Relaxed structures from a DFT study of interstitial Ni at the Si core of the basal 30° Shockley partial in SiC (P63mc)

They can include metastable forms and reference structures, such as a clean host or a free molecule. Learned potentials proposed many of the starting structures, and made any amorphous part.

The defect in the dipole's cell (C448NiSi448, charge +1, net moment 1 μB), relaxed in r2SCAN:
897
Lattice="19.1785 -20.1684 -0.681 18.2296 20.1684 0.7312 0 0 12.3107" pbc="T T T"
Si 11.868 0.265 0.047
Si 20.812 -2.201 0.135
C 15.395 -0.33 0.087
C 17.269 -17.958 0.193
Si 20.835 -17.333 0.196
C 20.886 -15.443 0.25
C 20.896 -5.355 0.243
Si 19.103 -4.73 0.23
C 19.05 -2.835 0.159
C 24.429 -2.804 0.186
Si 15.49 -2.219 0.193
Si 26.203 -2.157 0.213
C 15.552 -15.434 0.286
Si 19.114 -14.809 0.26
C 19.14 -12.914 0.291
C 24.501 -12.929 0.314
Si 15.586 -12.286 0.325
Si 20.925 -12.291 0.292
C 15.593 -10.403 0.325
C 20.931 -10.4 0.303
Si 17.369 -9.772 0.302
Si 22.713 -9.767 0.324
C 17.362 -7.879 0.285
C 22.705 -7.864 0.318
Si 15.582 -7.26 0.299
Si 20.917 -7.247 0.284
C 15.562 -5.375 0.272
Si 13.781 -4.755 0.312
Si 24.471 -4.704 0.278
C 13.742 -2.862 0.276
Si 10.249 -2.317 0.337
C 13.805 -12.902 0.364
C 10.257 -10.387 0.427
C 26.288 -10.407 0.384
Si 12.037 -9.77 0.376
C 12.033 -7.89 0.356
Si 10.253 -7.282 0.417
Si 26.285 -7.221 0.392
C 10.249 -5.412 0.421
C 26.282 -5.303 0.357
Si 28.071 -9.775 0.451
C 28.067 -7.861 0.478
Si 8.479 -4.783 0.496
C 8.486 -2.905 0.536
C 31.678 -5.359 0.599
Si 29.903 -4.722 0.553
C 29.956 -2.824 0.628
Si 8.666 0.247 0.592
C 3.219 -2.845 0.667
Si 4.998 -2.221 0.651
Si 31.765 -2.199 0.697
C 5.072 -0.328 0.749
C 31.873 -0.299 0.837
Si 3.325 0.312 0.778
Si 35.425 0.321 0.84
Si 30.146 0.355 0.932
C 3.424 2.202 0.874
Si 7.05 2.786 0.938
C 8.847 2.114 0.99
C 30.2 2.246 1.028
Si 33.743 2.847 0.963
C 7.09 4.684 0.996
Si 5.303 5.336 0.965
Si 7.112 7.856 1.041
Si 10.698 5.294 1.122
Si 32.02 5.379 1.07
C 10.69 7.209 1.124
Si 28.486 2.996 1.152
C 28.492 4.841 1.165
Si 26.709 5.43 1.24
C 26.708 7.303 1.231
Si 12.473 7.849 1.206
Si 28.488 7.912 1.172
C 12.466 9.75 1.217
Si 24.926 10.403 1.227
C 24.928 12.283 1.223
Si 12.476 12.913 1.249
C 25 2.253 1.313
C 12.498 4.682 1.259
C 23.183 4.754 1.321
Si 16.076 5.348 1.328
Si 21.402 5.375 1.342
C 16.053 7.244 1.284
C 21.384 7.265 1.309
Si 17.828 7.875 1.304
Si 23.152 7.901 1.284
C 17.819 9.764 1.293
C 23.149 9.778 1.266
Si 14.25 10.385 1.262
Si 19.597 10.399 1.292
C 14.256 12.286 1.283
C 19.604 12.292 1.3
Si 17.829 12.913 1.309
Si 23.158 12.91 1.27
C 17.854 14.803 1.34
C 23.174 14.792 1.301
Si 16.084 15.435 1.34
Si 21.41 15.431 1.337
Si 25.068 0.358 1.442
C 14.341 2.189 1.423
C 19.706 2.215 1.428
Si 12.524 2.784 1.354
Si 17.916 2.837 1.427
Si 23.22 2.868 1.371
C 17.866 4.725 1.358
C 16.133 17.332 1.402
Si 17.925 17.962 1.418
C 23.344 -0.299 1.524
Si 19.802 0.321 1.536
C 18.003 19.858 1.497
C 18.058 -0.322 1.575
Si 14.451 0.298 1.6
C 19.93 -17.96 1.721
Si 18.168 -17.329 1.74
C 16.393 -2.846 1.732
C 21.729 -2.824 1.695
Si 18.148 -2.211 1.686
Si 23.496 -2.185 1.691
C 12.663 -0.352 1.694
C 18.215 -15.44 1.794
Si 16.448 -14.804 1.825
Si 21.792 -14.816 1.798
C 21.818 -12.917 1.829
Si 18.252 -12.29 1.835
C 18.26 -10.402 1.84
Si 20.038 -9.769 1.838
C 14.695 -7.879 1.847
C 20.03 -7.873 1.825
Si 18.247 -7.254 1.817
C 18.225 -5.365 1.781
C 23.581 -5.337 1.819
Si 16.44 -4.739 1.793
Si 21.78 -4.721 1.776
C 27.208 -2.726 1.82
Si 12.828 -2.234 1.808
C 16.471 -12.913 1.855
Si 12.926 -12.269 1.914
Si 23.606 -12.297 1.851
C 12.928 -10.394 1.906
C 23.609 -10.399 1.869
Si 14.703 -9.769 1.867
Si 25.393 -9.766 1.914
C 25.387 -7.851 1.92
Si 12.913 -7.264 1.883
Si 23.596 -7.236 1.861
C 12.894 -5.378 1.867
Si 11.113 -4.756 1.944
Si 27.192 -4.665 1.905
Si 9.364 -9.769 1.974
C 9.362 -7.896 1.962
Si 7.589 -7.273 2.022
Si 28.966 -7.235 2.036
C 7.598 -5.399 2.045
C 11.067 -2.831 1.951
C 28.975 -5.327 2.055
Si 5.838 -4.749 2.105
Si 7.665 -2.258 2.117
Si 32.586 -4.729 2.163
C 5.875 -2.856 2.164
C 32.637 -2.828 2.233
Si 2.349 -2.209 2.217
Si 29.052 -2.167 2.154
C 7.826 -0.367 2.196
Si 34.437 -2.204 2.269
C 2.419 -0.314 2.294
Si 0.667 0.318 2.318
Si 6.025 0.287 2.278
C 34.519 -0.307 2.366
Si 32.765 0.33 2.406
Si 27.636 0.557 2.383
C 6.125 2.174 2.445
Si 4.344 2.819 2.43
C 29.27 -0.294 2.463
C 32.845 2.219 2.497
C 4.394 4.712 2.488
Si 9.78 2.725 2.62
Si 31.098 2.867 2.57
C 9.791 4.644 2.626
C 31.125 4.753 2.615
Si 8.001 5.306 2.559
C 8.008 7.219 2.585
C 27.621 2.378 2.708
Si 29.374 5.432 2.695
C 29.378 7.304 2.703
Si 9.793 7.845 2.653
C 9.787 9.752 2.68
Si 11.57 10.386 2.746
Si 25.849 2.926 2.825
C 25.827 4.795 2.797
Si 13.395 5.327 2.8
Si 24.052 5.402 2.844
C 13.376 7.229 2.761
C 24.043 7.285 2.82
Si 15.155 7.863 2.811
Si 20.493 7.886 2.846
Si 25.816 7.91 2.776
C 15.145 9.757 2.807
C 20.486 9.771 2.83
C 25.815 9.781 2.758
Si 16.926 10.392 2.829
Si 22.261 10.405 2.809
C 11.57 12.296 2.773
C 16.933 12.289 2.843
C 22.268 12.292 2.811
Si 15.155 12.911 2.831
Si 20.496 12.915 2.839
C 11.607 2.135 2.896
C 22.356 2.23 2.928
C 15.191 4.712 2.867
C 20.527 4.736 2.893
Si 18.744 5.361 2.89
C 18.721 7.255 2.85
C 15.18 14.805 2.864
C 20.517 14.801 2.871
Si 18.75 15.435 2.889
C 18.795 17.329 2.947
C 26.054 -0.249 2.988
Si 22.442 0.337 3.046
C 17.038 2.205 2.975
Si 15.238 2.823 2.95
Si 20.574 2.849 2.952
C 15.403 -0.335 3.132
C 20.699 -0.312 3.092
Si 17.148 0.31 3.089
C 19.049 -2.835 3.239
Si 20.811 -2.2 3.213
C 17.269 -17.958 3.27
Si 20.837 -17.334 3.272
C 20.887 -15.443 3.327
Si 19.114 -14.809 3.338
C 15.563 -5.375 3.346
C 20.895 -5.355 3.321
Si 19.102 -4.73 3.308
C 13.742 -2.867 3.333
C 24.448 -2.789 3.261
Si 15.49 -2.223 3.259
Si 26.234 -2.125 3.282
Si 11.791 0.254 3.295
C 15.552 -15.435 3.364
C 13.807 -12.902 3.442
C 19.14 -12.914 3.369
C 24.499 -12.926 3.392
Si 15.586 -12.286 3.401
Si 20.925 -12.291 3.369
C 15.593 -10.403 3.4
C 20.931 -10.4 3.38
Si 17.369 -9.772 3.379
Si 22.713 -9.767 3.401
C 12.033 -7.89 3.433
C 17.362 -7.879 3.361
C 22.705 -7.865 3.395
Si 15.583 -7.26 3.376
Si 20.917 -7.247 3.362
C 26.282 -5.304 3.434
Si 13.782 -4.757 3.384
Si 24.478 -4.695 3.355
C 10.256 -10.384 3.505
C 26.288 -10.407 3.462
Si 12.037 -9.77 3.452
Si 28.071 -9.775 3.529
Si 10.253 -7.284 3.486
Si 26.284 -7.219 3.468
C 10.248 -5.414 3.492
C 28.066 -7.861 3.555
Si 8.476 -4.789 3.585
Si 29.896 -4.708 3.628
C 8.474 -2.916 3.646
Si 10.229 -2.316 3.598
C 31.673 -5.354 3.676
C 3.22 -2.844 3.738
C 29.937 -2.807 3.698
Si 5 -2.221 3.72
Si 31.752 -2.192 3.778
C 5.082 -0.327 3.792
Si 3.329 0.311 3.835
Si 8.593 0.262 3.841
C 31.861 -0.295 3.936
Si 35.423 0.321 3.918
C 3.427 2.201 3.949
Si 30.112 0.355 4.01
Si 7.036 2.801 4.023
Si 33.742 2.847 4.041
Si 5.299 5.341 4.043
C 8.812 2.138 4.086
C 30.205 2.242 4.111
C 7.082 4.694 4.075
Si 32.021 5.378 4.148
Si 7.111 7.856 4.118
C 10.218 -0.506 4.16
Si 28.48 2.945 4.224
C 28.488 4.814 4.242
Si 10.7 5.294 4.197
C 10.691 7.209 4.2
Si 28.487 7.916 4.249
C 12.503 4.687 4.33
Si 26.712 5.425 4.317
C 26.71 7.3 4.308
Si 12.473 7.848 4.284
C 12.465 9.75 4.294
C 23.149 9.778 4.343
Si 14.249 10.386 4.34
Si 24.926 10.404 4.304
C 24.929 12.284 4.3
Si 12.474 12.917 4.327
Si 23.159 12.911 4.345
C 24.996 2.264 4.386
Si 12.537 2.795 4.426
Si 23.22 2.87 4.445
C 17.864 4.724 4.436
C 23.181 4.756 4.398
Si 16.075 5.347 4.406
Si 21.402 5.376 4.419
C 16.052 7.243 4.362
C 21.384 7.266 4.387
Si 17.827 7.875 4.382
Si 23.152 7.901 4.361
C 17.818 9.764 4.37
Si 19.597 10.399 4.37
C 14.254 12.288 4.36
C 19.604 12.292 4.378
Si 17.829 12.913 4.387
C 17.853 14.803 4.418
C 23.174 14.793 4.374
Si 16.084 15.435 4.418
Si 21.411 15.432 4.413
Si 25.102 0.373 4.493
C 14.357 2.19 4.495
C 19.704 2.215 4.506
Si 17.913 2.835 4.505
C 16.134 17.332 4.48
Si 17.925 17.962 4.497
C 23.361 -0.29 4.586
Si 19.795 0.32 4.614
C 18.001 19.858 4.576
C 18.042 -0.321 4.655
Si 14.536 0.297 4.663
C 19.933 -17.961 4.798
Si 18.169 -17.33 4.818
C 16.383 -2.843 4.811
C 21.733 -2.821 4.77
Si 18.141 -2.21 4.764
Si 23.501 -2.177 4.76
C 12.847 -0.367 4.751
C 18.215 -15.44 4.872
Si 16.448 -14.804 4.902
Si 21.789 -14.813 4.876
C 16.47 -12.912 4.933
C 21.816 -12.915 4.907
Si 18.252 -12.29 4.913
Si 23.606 -12.297 4.929
C 18.259 -10.402 4.918
C 23.609 -10.399 4.947
Si 14.708 -9.774 4.944
Si 20.038 -9.77 4.916
C 14.706 -7.892 4.924
C 20.029 -7.873 4.902
Si 18.245 -7.253 4.894
Si 23.596 -7.236 4.936
C 12.928 -5.417 4.944
C 18.222 -5.364 4.858
C 23.582 -5.337 4.893
Si 16.435 -4.737 4.871
Si 21.782 -4.719 4.851
C 27.198 -2.735 4.894
Si 12.873 -2.261 4.881
Si 12.926 -12.268 4.99
C 12.929 -10.393 4.984
Si 25.393 -9.766 4.991
C 9.365 -7.888 5.04
C 25.387 -7.852 4.996
Si 12.93 -7.284 4.961
Si 11.154 -4.836 5.018
Si 27.188 -4.668 4.98
C 11.167 -3.007 5.021
Si 9.365 -9.765 5.053
Si 7.588 -7.275 5.101
Si 28.966 -7.234 5.112
C 7.59 -5.404 5.125
C 28.973 -5.326 5.13
Si 5.829 -4.755 5.184
Si 32.586 -4.728 5.238
C 5.843 -2.869 5.243
Si 7.602 -2.251 5.199
Si 29.022 -2.157 5.224
C 32.636 -2.83 5.307
Si 2.356 -2.209 5.294
Si 34.436 -2.204 5.345
C 7.614 -0.358 5.296
C 2.437 -0.314 5.37
C 34.523 -0.308 5.444
Si 0.676 0.317 5.394
Si 5.928 0.303 5.369
C 29.162 -0.266 5.52
Si 32.773 0.331 5.475
C 6.1 2.188 5.525
Si 4.333 2.83 5.51
C 32.847 2.22 5.576
Si 31.099 2.867 5.641
C 4.387 4.719 5.566
Si 8.002 5.307 5.636
Si 9.799 2.739 5.687
C 9.797 4.651 5.702
C 31.126 4.753 5.692
C 8.008 7.22 5.663
Si 9.793 7.844 5.731
C 27.591 2.386 5.766
Si 29.376 5.436 5.759
C 13.374 7.227 5.839
C 29.379 7.306 5.776
C 9.788 9.751 5.757
C 25.816 9.783 5.835
Si 11.57 10.387 5.824
C 10.244 -0.515 5.9
Si 25.834 2.94 5.892
C 15.19 4.711 5.948
C 25.821 4.804 5.875
Si 13.393 5.323 5.88
Si 24.048 5.407 5.921
C 18.722 7.255 5.927
C 24.041 7.288 5.898
Si 15.154 7.863 5.889
Si 20.493 7.886 5.923
Si 25.816 7.911 5.853
C 15.144 9.756 5.885
C 20.486 9.771 5.907
Si 16.926 10.392 5.907
Si 22.262 10.405 5.887
C 11.57 12.296 5.85
C 16.932 12.289 5.92
C 22.269 12.293 5.889
Si 15.154 12.911 5.909
Si 20.496 12.916 5.917
C 15.18 14.805 5.941
C 20.519 14.802 5.948
C 25.951 -0.284 6.038
C 11.638 2.153 5.956
C 22.359 2.23 6.005
Si 15.234 2.822 6.031
Si 20.575 2.849 6.029
C 20.528 4.736 5.97
Si 18.744 5.361 5.967
Si 18.752 15.435 5.966
C 18.799 17.33 6.024
Si 22.453 0.338 6.112
Si 27.589 0.565 6.093
C 17.035 2.205 6.057
C 15.395 -0.33 6.242
C 20.708 -0.312 6.166
Si 11.868 0.265 6.202
Si 17.144 0.311 6.186
C 17.269 -17.957 6.348
C 19.051 -2.834 6.314
C 24.431 -2.802 6.339
Si 15.49 -2.219 6.349
Si 20.813 -2.201 6.287
Si 26.205 -2.145 6.342
Si 20.835 -17.333 6.351
C 15.552 -15.434 6.441
C 20.886 -15.443 6.405
Si 19.114 -14.809 6.416
C 19.14 -12.914 6.446
Si 20.925 -12.291 6.447
C 17.362 -7.879 6.44
Si 20.917 -7.247 6.439
C 15.562 -5.375 6.427
C 20.896 -5.355 6.397
Si 19.103 -4.73 6.384
Si 24.471 -4.704 6.432
C 13.742 -2.862 6.431
C 13.805 -12.902 6.519
C 24.501 -12.929 6.47
Si 15.586 -12.286 6.48
C 15.592 -10.403 6.48
C 20.931 -10.4 6.458
C 26.287 -10.407 6.539
Si 12.037 -9.77 6.531
Si 17.369 -9.772 6.458
Si 22.713 -9.767 6.478
C 12.033 -7.89 6.512
C 22.705 -7.864 6.472
Si 15.582 -7.26 6.454
Si 26.283 -7.222 6.545
C 26.279 -5.309 6.51
Si 13.781 -4.755 6.467
Si 10.249 -2.317 6.493
C 10.257 -10.386 6.582
Si 28.071 -9.775 6.606
C 28.066 -7.861 6.632
Si 10.253 -7.282 6.573
C 10.249 -5.412 6.577
Si 8.479 -4.783 6.651
Si 29.897 -4.71 6.698
C 8.486 -2.905 6.691
Si 8.666 0.247 6.747
C 31.674 -5.355 6.753
C 3.219 -2.845 6.822
C 29.938 -2.807 6.761
Si 4.998 -2.221 6.806
Si 31.754 -2.198 6.848
C 5.072 -0.328 6.904
Si 3.325 0.312 6.933
C 31.868 -0.299 7.002
Si 35.425 0.321 6.993
C 3.424 2.202 7.029
Si 30.136 0.348 7.068
C 8.847 2.114 7.145
Si 7.05 2.786 7.094
Si 33.743 2.848 7.117
Si 5.303 5.336 7.12
C 30.194 2.242 7.185
C 7.09 4.684 7.152
Si 32.019 5.379 7.225
Si 7.111 7.856 7.196
Si 28.484 3.004 7.279
C 28.492 4.846 7.311
Si 10.698 5.294 7.278
C 10.69 7.209 7.279
Si 28.488 7.912 7.327
C 12.498 4.682 7.414
Si 26.707 5.433 7.393
C 16.053 7.244 7.439
C 26.708 7.305 7.386
Si 12.473 7.849 7.361
Si 23.152 7.902 7.439
C 12.465 9.75 7.371
C 17.819 9.764 7.448
C 23.149 9.779 7.421
Si 14.25 10.386 7.417
Si 19.597 10.399 7.448
Si 24.926 10.403 7.383
C 14.254 12.288 7.438
C 24.928 12.283 7.378
Si 12.474 12.916 7.404
Si 23.158 12.91 7.425
C 24.998 2.257 7.464
Si 12.524 2.784 7.509
Si 23.217 2.87 7.524
C 17.866 4.725 7.513
C 23.181 4.755 7.476
Si 16.076 5.348 7.483
Si 21.401 5.375 7.497
C 21.384 7.266 7.464
Si 17.828 7.875 7.459
C 19.604 12.292 7.455
Si 17.829 12.913 7.464
C 17.854 14.803 7.495
C 23.174 14.792 7.456
Si 16.084 15.435 7.495
Si 21.41 15.431 7.493
Si 25.069 0.364 7.57
C 14.341 2.189 7.578
C 19.706 2.215 7.583
Si 17.916 2.837 7.582
C 16.134 17.332 7.556
Si 17.925 17.962 7.573
C 18.059 -0.322 7.73
C 23.348 -0.298 7.684
Si 19.803 0.321 7.689
C 18.003 19.858 7.651
C 21.726 -2.824 7.849
Si 18.148 -2.211 7.841
Si 23.491 -2.185 7.838
C 12.663 -0.352 7.85
Si 14.451 0.298 7.756
C 19.93 -17.96 7.876
Si 18.168 -17.329 7.895
C 18.215 -15.44 7.949
C 18.225 -5.365 7.936
Si 16.44 -4.739 7.948
Si 21.778 -4.722 7.93
C 16.393 -2.846 7.888
Si 16.448 -14.804 7.98
Si 21.792 -14.817 7.953
C 16.471 -12.913 8.01
C 21.818 -12.917 7.984
Si 18.252 -12.29 7.99
Si 23.606 -12.297 8.006
C 18.26 -10.402 7.995
C 23.609 -10.399 8.024
Si 14.703 -9.769 8.022
Si 20.038 -9.77 7.994
C 14.695 -7.88 8.002
C 20.03 -7.873 7.98
Si 12.913 -7.264 8.039
Si 18.247 -7.254 7.972
Si 23.595 -7.238 8.015
C 12.894 -5.378 8.023
C 23.58 -5.34 7.972
C 27.201 -2.742 7.956
Si 12.828 -2.234 7.963
Si 12.925 -12.27 8.069
C 12.928 -10.395 8.062
Si 9.364 -9.77 8.13
Si 25.393 -9.766 8.069
C 9.362 -7.896 8.117
C 25.387 -7.853 8.074
Si 11.113 -4.756 8.099
Si 27.19 -4.677 8.051
C 11.067 -2.831 8.106
Si 7.589 -7.273 8.177
Si 28.967 -7.236 8.189
C 7.598 -5.399 8.201
C 28.977 -5.327 8.206
Si 5.838 -4.749 8.261
Si 32.586 -4.73 8.315
C 5.875 -2.856 8.319
Si 7.665 -2.259 8.273
Si 29.048 -2.186 8.301
C 32.636 -2.83 8.382
Si 2.349 -2.209 8.372
Si 34.438 -2.204 8.421
C 7.826 -0.367 8.351
C 2.419 -0.314 8.449
Si 6.025 0.287 8.433
Si 27.627 0.642 8.417
C 34.524 -0.308 8.52
Si 0.668 0.318 8.472
C 29.243 -0.304 8.645
Si 32.773 0.331 8.555
C 6.125 2.174 8.6
Si 4.344 2.819 8.586
C 4.394 4.712 8.643
C 32.844 2.22 8.652
Si 31.096 2.868 8.721
Si 8.001 5.306 8.715
C 8.008 7.219 8.74
C 27.615 2.418 8.841
Si 9.78 2.725 8.775
C 9.791 4.644 8.781
C 31.124 4.752 8.77
Si 29.372 5.429 8.848
Si 9.793 7.845 8.808
C 9.787 9.751 8.835
C 13.376 7.228 8.916
C 29.377 7.301 8.858
Si 25.816 7.91 8.932
C 25.815 9.781 8.914
Si 11.57 10.386 8.901
C 11.571 12.295 8.928
Si 25.841 2.939 8.973
C 15.191 4.712 9.023
C 20.527 4.736 9.048
C 25.822 4.803 8.951
Si 13.395 5.327 8.955
Si 18.744 5.361 9.045
Si 24.048 5.407 8.999
C 18.721 7.255 9.005
C 24.041 7.287 8.976
Si 15.155 7.863 8.966
Si 20.492 7.886 9.001
C 15.145 9.756 8.962
C 20.486 9.771 8.985
Si 16.926 10.392 8.984
Si 22.261 10.405 8.965
C 16.933 12.289 8.998
C 22.268 12.292 8.966
Si 15.155 12.911 8.986
Si 20.496 12.915 8.995
C 15.18 14.804 9.018
C 20.517 14.801 9.026
Si 18.75 15.435 9.044
C 26.022 -0.261 9.136
C 11.607 2.135 9.052
C 17.038 2.205 9.13
C 22.357 2.231 9.084
Si 15.238 2.823 9.105
Si 20.573 2.849 9.107
C 18.795 17.329 9.102
C 20.698 -0.312 9.247
Si 17.148 0.31 9.244
Si 22.438 0.338 9.2
C 15.404 -0.335 9.287
C 17.269 -17.958 9.425
Si 20.837 -17.334 9.427
C 19.049 -2.835 9.395
C 24.426 -2.804 9.416
Si 15.491 -2.223 9.414
Si 20.81 -2.201 9.368
Si 26.193 -2.174 9.395
C 15.552 -15.434 9.518
C 20.887 -15.443 9.482
Si 19.114 -14.81 9.493
C 19.14 -12.914 9.524
C 24.499 -12.926 9.547
Si 20.925 -12.292 9.524
C 20.931 -10.4 9.535
Si 17.369 -9.772 9.535
C 17.362 -7.88 9.516
Si 15.583 -7.26 9.531
Si 20.917 -7.248 9.517
C 15.563 -5.376 9.502
C 20.895 -5.355 9.476
Si 13.783 -4.757 9.539
Si 19.102 -4.73 9.464
Si 24.47 -4.709 9.511
C 13.743 -2.867 9.488
Si 11.791 0.254 9.451
C 13.806 -12.902 9.597
Si 15.586 -12.286 9.556
C 15.592 -10.403 9.555
C 26.288 -10.407 9.617
Si 12.037 -9.771 9.607
Si 22.713 -9.768 9.557
C 12.033 -7.89 9.589
C 22.705 -7.865 9.551
Si 10.253 -7.284 9.641
Si 26.284 -7.223 9.623
C 10.248 -5.414 9.647
C 26.282 -5.306 9.587
C 10.256 -10.385 9.66
Si 28.071 -9.776 9.684
C 28.067 -7.861 9.71
Si 8.476 -4.789 9.74
C 31.679 -5.36 9.831
Si 29.904 -4.722 9.779
C 8.474 -2.916 9.802
C 29.952 -2.825 9.848
Si 10.229 -2.316 9.753
C 3.22 -2.844 9.893
Si 5 -2.221 9.875
Si 31.763 -2.198 9.929
C 5.082 -0.327 9.948
Si 3.329 0.311 9.99
Si 8.593 0.262 9.997
C 31.878 -0.299 10.086
Si 35.426 0.321 10.072
C 3.427 2.201 10.104
Si 30.153 0.369 10.169
C 8.812 2.138 10.241
Si 7.036 2.801 10.179
Si 33.742 2.848 10.195
C 7.082 4.694 10.231
Si 5.299 5.341 10.198
C 10.218 -0.506 10.316
Ni 27.686 -0.522 10.319
C 30.205 2.244 10.266
Si 32.02 5.378 10.302
Si 7.111 7.856 10.274
Si 28.475 2.94 10.381
C 28.486 4.809 10.398
Si 10.7 5.294 10.352
C 10.691 7.209 10.356
Si 12.474 7.848 10.439
Si 28.487 7.914 10.405
C 12.466 9.749 10.449
C 24.999 2.267 10.542
C 12.503 4.687 10.485
Si 26.711 5.425 10.473
C 16.052 7.243 10.517
C 21.383 7.266 10.542
C 26.709 7.3 10.464
Si 17.827 7.875 10.537
Si 23.152 7.902 10.517
C 17.818 9.764 10.526
C 23.149 9.779 10.498
Si 14.251 10.384 10.495
Si 19.597 10.399 10.526
Si 24.926 10.404 10.46
C 14.256 12.286 10.515
C 19.604 12.292 10.533
C 24.929 12.284 10.455
Si 12.477 12.912 10.482
Si 17.829 12.913 10.542
Si 23.158 12.911 10.501
C 23.174 14.793 10.529
C 14.358 2.19 10.65
Si 12.537 2.794 10.581
Si 23.218 2.873 10.601
C 17.864 4.724 10.592
C 23.181 4.757 10.554
Si 16.075 5.347 10.561
Si 21.401 5.376 10.575
C 17.854 14.803 10.574
Si 16.084 15.435 10.573
Si 21.411 15.432 10.568
C 16.134 17.331 10.634
C 23.347 -0.292 10.746
Si 25.072 0.382 10.653
C 19.704 2.215 10.662
Si 17.913 2.835 10.661
Si 17.925 17.962 10.651
C 18.003 19.858 10.731
C 18.041 -0.321 10.811
Si 14.536 0.297 10.818
Si 19.793 0.32 10.77
C 21.73 -2.823 10.927
Si 18.141 -2.21 10.92
Si 23.495 -2.18 10.922
C 12.847 -0.367 10.906
C 19.933 -17.961 10.954
Si 18.169 -17.33 10.973
C 18.215 -15.441 11.027
Si 21.789 -14.813 11.032
Si 18.245 -7.253 11.05
C 18.222 -5.365 11.014
Si 16.435 -4.738 11.026
Si 21.78 -4.721 11.008
C 16.383 -2.843 10.966
Si 12.873 -2.261 11.037
Si 16.448 -14.804 11.058
C 16.47 -12.912 11.088
C 21.817 -12.915 11.062
Si 12.925 -12.269 11.146
Si 18.252 -12.29 11.068
Si 23.606 -12.297 11.085
C 12.929 -10.394 11.139
C 18.259 -10.402 11.073
C 23.609 -10.399 11.103
Si 14.708 -9.775 11.1
Si 20.038 -9.77 11.072
Si 25.393 -9.766 11.147
C 14.706 -7.893 11.08
C 20.029 -7.873 11.058
Si 12.93 -7.284 11.116
Si 23.596 -7.238 11.093
C 12.928 -5.418 11.1
C 23.58 -5.341 11.051
Si 27.193 -4.682 11.134
C 27.2 -2.744 11.066
Si 9.365 -9.766 11.208
C 9.365 -7.888 11.196
C 25.388 -7.851 11.153
Si 11.154 -4.836 11.173
C 11.167 -3.007 11.176
Si 7.588 -7.275 11.256
Si 28.968 -7.238 11.268
C 7.59 -5.404 11.281
C 28.979 -5.33 11.286
Si 5.828 -4.755 11.339
Si 32.588 -4.732 11.394
C 5.843 -2.869 11.399
Si 7.602 -2.251 11.355
Si 2.356 -2.209 11.449
Si 29.075 -2.215 11.4
C 32.64 -2.833 11.462
Si 34.439 -2.204 11.5
C 7.614 -0.358 11.451
C 2.437 -0.314 11.526
Si 0.676 0.317 11.55
Si 5.928 0.303 11.524
C 34.529 -0.309 11.599
Si 32.783 0.331 11.631
C 29.194 -0.286 11.681
C 6.1 2.188 11.681
C 32.848 2.22 11.73
Si 4.333 2.83 11.666
C 4.387 4.719 11.721
Si 9.799 2.738 11.842
Si 31.101 2.871 11.8
C 31.126 4.754 11.847
Si 8.002 5.307 11.792
C 8.008 7.22 11.818
C 27.596 2.399 11.943
C 9.797 4.651 11.858
Si 29.373 5.43 11.918
C 29.378 7.302 11.932
Si 9.793 7.844 11.886
C 9.788 9.751 11.913
C 25.821 4.804 12.031
Si 13.393 5.323 12.036
C 13.374 7.226 11.995
Si 15.154 7.862 12.044
Si 25.816 7.911 12.009
C 15.145 9.755 12.04
C 25.816 9.783 11.991
Si 11.571 10.385 11.979
Si 22.262 10.405 12.043
C 11.572 12.294 12.006
C 22.269 12.293 12.044
C 10.244 -0.515 12.055
C 11.638 2.153 12.111
Si 25.833 2.941 12.055
C 15.19 4.711 12.104
C 20.528 4.736 12.126
Si 18.744 5.361 12.122
Si 24.048 5.407 12.077
C 18.722 7.255 12.083
C 24.041 7.288 12.053
Si 20.493 7.886 12.079
C 20.486 9.771 12.063
Si 16.926 10.391 12.062
C 16.933 12.289 12.076
Si 15.156 12.91 12.064
Si 20.496 12.916 12.072
C 15.181 14.803 12.096
C 20.518 14.802 12.104
Si 18.752 15.435 12.122
C 25.957 -0.291 12.19
C 17.035 2.205 12.212
C 22.36 2.23 12.161
Si 15.234 2.822 12.186
Si 20.575 2.849 12.184
C 18.798 17.33 12.18
C 20.703 -0.312 12.323
Si 17.143 0.311 12.342
Si 22.446 0.337 12.273
Si 27.589 0.611 12.359
